Relaxed crystal structures

ThUSb4 (P4mm), relaxed in r2SCAN+rVV10:
{"group": "P4mm", "cell": {"a": 4.353, "c": 9.015}, "sites": [["Th", "1a", 0, 0, 0], ["U", "1b", 0.5, 0.5, 0.4443], ["Sb", "1a", 0, 0, 0.3656], ["Sb", "1b", 0.5, 0.5, 0.0934], ["Sb", "2c", 0.5, 0, 0.718]]}

USb2 (P4/nmm), relaxed in r2SCAN+rVV10:
{"group": "P4/nmm", "origin": 2, "cell": {"a": 4.316, "c": 8.841}, "sites": [["U", "2c", 0.25, 0.25, 0.2799], ["Sb", "2c", 0.25, 0.25, 0.6392], ["Sb", "2a", 0.75, 0.25, 0]]}

UCuSb2 (P21/m), relaxed in r2SCAN+rVV10:
{"group": "P2_1/m", "cell": {"a": 4.361, "b": 4.282, "c": 9.837, "beta": 91.08}, "sites": [["U", "2e", 0.2389, 0.25, 0.25], ["Cu", "2e", 0.777, 0.25, 0.9987], ["Sb", "2e", 0.2672, 0.25, 0.8435], ["Sb", "2e", 0.7478, 0.25, 0.499]]}

USbTe (P4/nmm), relaxed in r2SCAN+rVV10:
{"group": "P4/nmm", "origin": 2, "cell": {"a": 4.32, "c": 9.262}, "sites": [["U", "2c", 0.25, 0.25, 0.27], ["Te", "2c", 0.25, 0.25, 0.6273], ["Sb", "2a", 0.75, 0.25, 0]]}

USbAs (P4/nmm), relaxed in r2SCAN+rVV10:
{"group": "P4/nmm", "origin": 2, "cell": {"a": 4.139, "c": 8.575}, "sites": [["U", "2c", 0.25, 0.25, 0.3017], ["As", "2c", 0.25, 0.25, 0.6411], ["Sb", "2a", 0.75, 0.25, 0]]}

USbAs (P4/nmm), relaxed in PBE:
{"group": "P4/nmm", "origin": 2, "cell": {"a": 4.144, "c": 8.383}, "sites": [["U", "2c", 0.25, 0.25, 0.3035], ["As", "2c", 0.25, 0.25, 0.6453], ["Sb", "2a", 0.75, 0.25, 0]]}

U2ScSb3As2 (I4/mmm), relaxed in r2SCAN+rVV10:
{"group": "I4/mmm", "cell": {"a": 4.145, "c": 23.034}, "sites": [["U", "4e", 0, 0, 0.1378], ["Sc", "2b", 0, 0, 0.5], ["As", "4e", 0, 0, 0.383], ["Sb", "2a", 0, 0, 0], ["Sb", "4d", 0, 0.5, 0.25]]}

USbAs (I4/mmm), relaxed in r2SCAN+rVV10:
{"group": "I4/mmm", "cell": {"a": 4.132, "c": 17.35}, "sites": [["U", "4e", 0, 0, 0.1526], ["As", "4e", 0, 0, 0.3186], ["Sb", "4c", 0, 0.5, 0]]}

ThUSb2As2 (I4mm), relaxed in r2SCAN+rVV10:
{"group": "I4mm", "cell": {"a": 4.179, "c": 17.652}, "sites": [["Th", "2a", 0, 0, 0.1524], ["U", "2a", 0, 0, 0.8475], ["As", "2a", 0, 0, 0.3204], ["As", "2a", 0, 0, 0.6856], ["Sb", "4b", 0, 0.5, -0.0018]]}

ThUSb2As2 (I4/mmm), relaxed in r2SCAN+rVV10:
{"group": "I4/mmm", "cell": {"a": 4.179, "c": 35.186}, "sites": [["U", "4e", 0, 0, 0.0754], ["Th", "4e", 0, 0, 0.3263], ["As", "4e", 0, 0, 0.1572], ["As", "4e", 0, 0, 0.4112], ["Sb", "4c", 0, 0.5, 0], ["Sb", "4d", 0, 0.5, 0.25]]}

BaUSb3 (I4/mmm), relaxed in PBE:
{"group": "I4/mmm", "cell": {"a": 4.46, "c": 35.1}, "sites": [["Ba", "4e", 0, 0, 0.0869], ["U", "4e", 0, 0, 0.2935], ["Sb", "4e", 0, 0, 0.3752], ["Sb", "4e", 0, 0, 0.2046], ["Sb", "4c", 0, 0.5, 0]]}
